Relaxed structures from a DFT study of a free-standing (001) film of 6 cation layers cut from β (C2/m) Ga2O3; indexed on a 12.2 × 3.0 × 5.8 Å cell, 2×1 cell, with 1 NH3 taken up on each face per 37 Å² cell

They can include metastable forms, forms that only their symmetry keeps from distorting, and reference structures, such as a clean host or a free molecule. Many lattices were held, and may come from another functional. Learned potentials proposed many of the starting structures, and made any amorphous part.

A film (24 Ga, 6 H, 2 N and 36 O atoms), relaxed in r2SCAN+rVV10:
68
Lattice="6.0842 0 0 1.521 6.1232 0 0 0 31.4" pbc="T T F"
H 2.961 3.895 6.983
O 6.067 1.484 7.187
H 4.599 5.704 7.169
H 6.058 2.895 7.426
O 6.078 3.853 7.84
O 3.026 3.532 7.872
N 4.542 6.072 8.121
Ga 4.723 0.836 8.347
Ga 1.348 0.861 8.324
Ga 4.574 4.105 9.025
O 1.538 5.836 8.961
Ga 1.485 3.995 9.064
O 1.502 2.14 9.717
O 4.571 2.143 9.702
O 3.09 4.188 10.398
O 6.033 4.199 10.452
Ga 3.054 2.297 11.081
Ga 6.065 2.306 11.118
O 3.034 0.371 11.309
O 6.083 0.419 11.536
Ga 3.036 5.52 11.715
Ga 6.079 5.542 11.739
O 1.531 2.683 12.249
O 4.545 2.648 12.275
O 3.048 5.044 13.49
O 6.071 5.047 13.505
Ga 1.517 2.2 14.022
Ga 4.559 2.185 14.047
O 3.032 1.189 14.311
O 6.086 1.199 14.337
Ga 1.52 5.412 14.649
Ga 4.557 5.408 14.663
O 1.52 3.525 15.341
O 4.558 3.52 15.354
O 3.041 5.581 16.046
O 6.079 5.576 16.059
Ga 3.042 3.693 16.738
Ga 6.078 3.689 16.751
O 3.046 1.789 17.09
O 6.077 1.779 17.063
Ga 1.52 0.792 17.353
Ga 4.561 0.778 17.378
O 1.528 4.054 17.896
O 4.551 4.057 17.91
O 1.533 0.328 19.124
O 4.547 0.293 19.151
Ga 1.519 3.558 19.661
Ga 4.562 3.58 19.685
O 6.078 2.558 19.864
O 3.044 2.605 20.091
Ga 3.024 0.679 20.32
Ga 6.097 0.67 20.282
O 1.565 4.9 20.949
O 4.508 4.912 21.002
O 1.506 0.834 21.698
O 4.575 0.836 21.683
Ga 6.114 5.105 22.336
O 6.059 3.265 22.44
Ga 3.025 4.994 22.375
Ga 1.352 2.141 23.052
Ga 4.728 2.116 23.075
N 3.055 3.028 23.278
O 4.572 5.568 23.528
O 1.521 5.247 23.561
H 6.104 0.082 23.974
O 6.092 1.493 24.213
H 2.998 3.395 24.23
H 4.638 5.205 24.417

A film (24 Ga, 6 H, 2 N and 36 O atoms), relaxed in r2SCAN+rVV10:
68
Lattice="6.0842 0 0 1.521 6.1232 0 0 0 32.3" pbc="T T F"
H 6.008 3.896 7.023
O 3.031 1.482 7.227
H 1.559 5.703 7.21
H 3.02 2.894 7.466
O 6.071 3.534 7.912
O 3.039 3.852 7.879
N 7.588 6.072 8.162
Ga 1.685 0.836 8.386
Ga 4.394 0.86 8.367
O 4.583 5.836 9.003
Ga 4.529 3.995 9.104
Ga 1.535 4.104 9.066
O 1.533 2.144 9.742
O 4.547 2.142 9.758
O 6.135 4.189 10.439
O 2.994 4.201 10.491
Ga 6.098 2.298 11.122
Ga 3.026 2.309 11.159
O 6.079 0.372 11.347
O 3.045 0.421 11.581
Ga 3.041 5.543 11.779
Ga 6.081 5.521 11.756
O 1.506 2.649 12.315
O 4.576 2.684 12.292
O 3.034 5.047 13.544
O 6.092 5.047 13.532
Ga 1.519 2.188 14.087
Ga 4.564 2.202 14.066
O 6.078 1.187 14.338
O 3.048 1.206 14.392
Ga 1.517 5.408 14.704
Ga 4.568 5.416 14.69
O 1.52 3.522 15.393
O 4.566 3.529 15.387
O 3.046 5.586 16.09
O 6.084 5.578 16.099
Ga 3.05 3.699 16.781
Ga 6.081 3.692 16.796
O 3.05 1.797 17.141
O 6.081 1.777 17.094
Ga 1.526 0.797 17.395
Ga 4.562 0.783 17.417
O 1.532 4.056 17.936
O 4.558 4.059 17.958
O 1.543 0.333 19.168
O 4.55 0.293 19.19
Ga 1.527 3.556 19.699
Ga 4.565 3.591 19.741
O 6.08 2.557 19.91
O 3.052 2.595 20.117
Ga 6.104 0.662 20.309
Ga 3.034 0.67 20.362
O 1.579 4.91 20.967
O 4.509 4.914 21.069
O 4.596 0.818 21.734
O 1.526 0.866 21.762
Ga 6.182 5.1 22.425
O 6.073 3.245 22.478
Ga 3.033 5.055 22.461
Ga 4.73 2.115 23.063
Ga 1.442 2.224 23.063
O 3.124 2.991 23.215
O 1.567 5.17 23.592
O 4.6 5.529 23.601
H 6.169 0.447 24.326
N 6.147 1.51 24.339
H 4.59 5.069 24.446
H 6.133 1.897 25.277

A film (24 Ga, 6 H, 2 N and 36 O atoms), relaxed in r2SCAN+rVV10:
68
Lattice="6.0842 0 0 1.521 6.1232 0 0 0 31.4" pbc="T T F"
H 3.033 4.367 6.978
O 6.08 1.445 7.219
H 3.137 2.794 7.284
H 6.057 2.938 7.42
N 3.058 3.698 7.743
O 6.085 3.874 7.838
O 3.023 0.006 8.257
Ga 1.351 0.821 8.377
Ga 4.733 0.769 8.369
Ga 1.519 3.96 9.023
Ga 4.577 4.068 9.004
O 1.547 5.807 9.004
O 1.521 2.137 9.716
O 4.565 2.122 9.686
O 3.109 4.184 10.412
O 6.027 4.191 10.439
Ga 3.063 2.296 11.094
Ga 6.069 2.313 11.129
O 3.039 0.378 11.348
O 6.089 0.421 11.539
Ga 3.042 5.516 11.722
Ga 6.085 5.532 11.733
O 4.553 2.649 12.281
O 1.534 2.688 12.253
O 3.05 5.041 13.497
O 6.078 5.046 13.505
Ga 1.522 2.202 14.028
Ga 4.564 2.184 14.055
O 3.037 1.192 14.318
O 6.092 1.2 14.34
Ga 1.524 5.413 14.653
Ga 4.562 5.408 14.663
O 1.523 3.527 15.347
O 4.563 3.522 15.358
O 3.045 5.583 16.051
O 6.082 5.579 16.062
Ga 3.045 3.698 16.743
Ga 6.081 3.692 16.756
O 3.048 1.793 17.095
O 6.079 1.781 17.068
Ga 1.522 0.795 17.357
Ga 4.563 0.782 17.382
O 1.53 4.058 17.901
O 4.554 4.061 17.915
O 1.536 0.335 19.13
O 4.549 0.299 19.156
Ga 1.521 3.564 19.667
Ga 4.565 3.586 19.691
O 6.08 2.564 19.869
O 3.046 2.611 20.097
Ga 3.028 0.686 20.325
Ga 6.1 0.676 20.287
O 1.569 4.906 20.954
O 4.512 4.917 21.007
O 1.51 0.84 21.704
O 4.58 0.842 21.689
Ga 6.119 5.111 22.341
O 6.064 3.27 22.445
Ga 3.029 5.002 22.381
Ga 1.357 2.146 23.06
Ga 4.733 2.122 23.081
N 3.06 3.033 23.285
O 4.576 5.573 23.534
O 1.525 5.253 23.566
H 0.024 0.088 23.98
O 6.097 1.499 24.219
H 3.004 3.402 24.237
H 4.639 5.208 24.422
